Relaxed structures: P-3m1 SrMg2Sb2(0001) on Fd-3m Ge(111)

3 cells of SrMg2Sb2(0001) on 4 of Ge(111), with [01-10] along [10-1]; the film is strained by −2.0% and −2.0% in the plane and +1.3% along its normal. The learned potential PET-MAD placed the film on the substrate, for up to three pairs of terminations. DFT then relaxed up to 6 Å on each side of the interface, with the rest of the substrate held and the rest of the film rigid, and the same atoms of each slab alone.

The interface (56 Ge, 4 H, 18 Mg, 18 Sb and 9 Sr atoms), relaxed in r2SCAN+rVV10:
105
Lattice="8.0016 0 0 -4.0008 6.9296 0 0 0 60.48" pbc="T T F"
H 2.011 1.156 7.21
H 6.012 1.156 7.21
H 0.01 4.621 7.21
H 4.011 4.621 7.21
Ge 2.009 1.157 8.752
Ge 6.01 1.157 8.752
Ge 0.009 4.622 8.752
Ge 4.01 4.622 8.752
Ge 0.008 2.312 9.531
Ge 4.009 2.312 9.531
Ge -1.992 5.776 9.531
Ge 2.008 5.776 9.531
Ge 0.007 2.311 11.976
Ge 4.008 2.311 11.976
Ge -1.993 5.775 11.976
Ge 2.008 5.775 11.976
Ge 0.007 0.001 12.798
Ge 4.008 0.001 12.798
Ge -1.993 3.465 12.798
Ge 2.007 3.465 12.798
Ge 0 0 15.247
Ge 4.001 0 15.247
Ge -2 3.465 15.247
Ge 2 3.465 15.247
Ge 2 1.155 16.064
Ge 6.001 1.155 16.064
Ge 0 4.62 16.064
Ge 4.001 4.62 16.064
Ge 2 1.155 18.514
Ge 6.001 1.155 18.514
Ge 0 4.62 18.514
Ge 4.001 4.62 18.514
Ge 0 2.31 19.33
Ge 4.001 2.31 19.33
Ge -2 5.775 19.33
Ge 2 5.775 19.33
Ge 0 2.31 21.78
Ge 4.001 2.31 21.78
Ge -2 5.775 21.78
Ge 2 5.775 21.78
Ge 0 0 22.597
Ge 4.001 0 22.597
Ge -2 3.465 22.597
Ge 2 3.465 22.597
Ge 0.014 0.009 25.055
Ge 5.997 3.446 25.059
Ge 1.986 3.48 25.055
Ge -0.004 6.927 25.071
Ge 3.99 4.629 25.837
Ge 6.004 1.139 25.884
Ge 2 1.181 25.875
Ge -0.026 4.62 25.894
Ge 2.057 1.135 28.341
Ge 4.029 4.605 28.295
Ge 5.981 1.119 28.359
Ge -0.022 4.639 28.374
Ge 2.03 5.74 29.144
Ge 0.012 2.289 29.16
Ge 4.011 2.334 29.184
Ge -2.03 5.772 29.202
Mg 5.111 2.345 31.623
Mg 1.441 4.774 31.615
Mg -2.599 6.734 31.632
Sb -0.016 2.308 31.912
Sb -0.002 6.923 32.628
Sb 3.973 4.623 32.741
Sr 6.659 0.038 34.537
Sr 2.622 2.29 34.532
Sr -1.324 4.598 34.532
Sb 5.319 2.308 36.574
Sb 1.318 4.618 36.574
Sb -2.682 6.928 36.574
Mg -0.016 2.308 37.494
Mg 3.985 4.618 37.494
Mg -0.016 6.928 37.494
Mg 5.317 2.306 39.484
Mg 1.316 4.616 39.484
Mg -2.685 6.926 39.484
Sb -0.017 2.308 40.405
Sb 3.984 4.618 40.405
Sb -0.017 6.928 40.405
Sr 2.651 2.308 42.452
Sr -1.35 4.617 42.452
Sr 2.651 6.927 42.452
Sb 5.319 2.308 44.497
Sb 1.318 4.618 44.497
Sb -2.682 6.928 44.497
Mg -0.016 2.308 45.417
Mg 3.985 4.618 45.417
Mg -0.016 6.928 45.417
Mg 5.317 2.306 47.407
Mg 1.316 4.616 47.407
Mg -2.685 6.926 47.407
Sb -0.017 2.308 48.329
Sb 3.984 4.618 48.329
Sb -0.017 6.928 48.329
Sr 2.651 2.309 50.357
Sr -1.349 4.619 50.357
Sr 2.651 6.929 50.357
Sb 5.314 2.308 52.486
Sb 1.313 4.618 52.486
Sb -2.687 6.928 52.486
Mg 3.979 0 53.108
Mg -0.022 2.31 53.108
Mg 3.979 4.62 53.108

The strained slab of P-3m1 SrMg2Sb2(0001) alone (18 Mg, 18 Sb and 9 Sr atoms), relaxed in r2SCAN+rVV10:
45
Lattice="8.0016 0 0 -4.0008 6.9296 0 0 0 34.56" pbc="T T F"
Mg 5.326 2.304 6.623
Mg 1.325 4.614 6.623
Mg -2.676 6.924 6.623
Sb -0.007 2.303 7.243
Sb 3.994 4.613 7.243
Sb -0.007 6.923 7.243
Sr 2.662 2.302 9.372
Sr -1.339 4.612 9.372
Sr 2.662 6.921 9.372
Sb 5.328 2.305 11.402
Sb 1.327 4.614 11.402
Sb -2.673 6.924 11.402
Mg -0.007 2.304 12.322
Mg 3.994 4.614 12.322
Mg -0.007 6.924 12.322
Mg 5.326 2.302 14.312
Mg 1.325 4.612 14.312
Mg -2.676 6.922 14.312
Sb -0.008 2.304 15.233
Sb 3.993 4.614 15.233
Sb -0.008 6.924 15.233
Sr 2.66 2.304 17.28
Sr -1.341 4.614 17.28
Sr 2.66 6.924 17.28
Sb 5.328 2.305 19.325
Sb 1.327 4.614 19.325
Sb -2.673 6.924 19.325
Mg -0.007 2.304 20.246
Mg 3.994 4.614 20.246
Mg -0.007 6.924 20.246
Mg 5.326 2.302 22.235
Mg 1.325 4.612 22.235
Mg -2.676 6.922 22.235
Sb -0.008 2.304 23.157
Sb 3.993 4.614 23.157
Sb -0.008 6.924 23.157
Sr 2.66 2.305 25.185
Sr -1.34 4.615 25.185
Sr 2.66 6.925 25.185
Sb 5.323 2.305 27.314
Sb 1.322 4.615 27.314
Sb -2.678 6.924 27.314
Mg -0.013 2.306 27.937
Mg 3.988 4.616 27.937
Mg -0.013 6.926 27.937
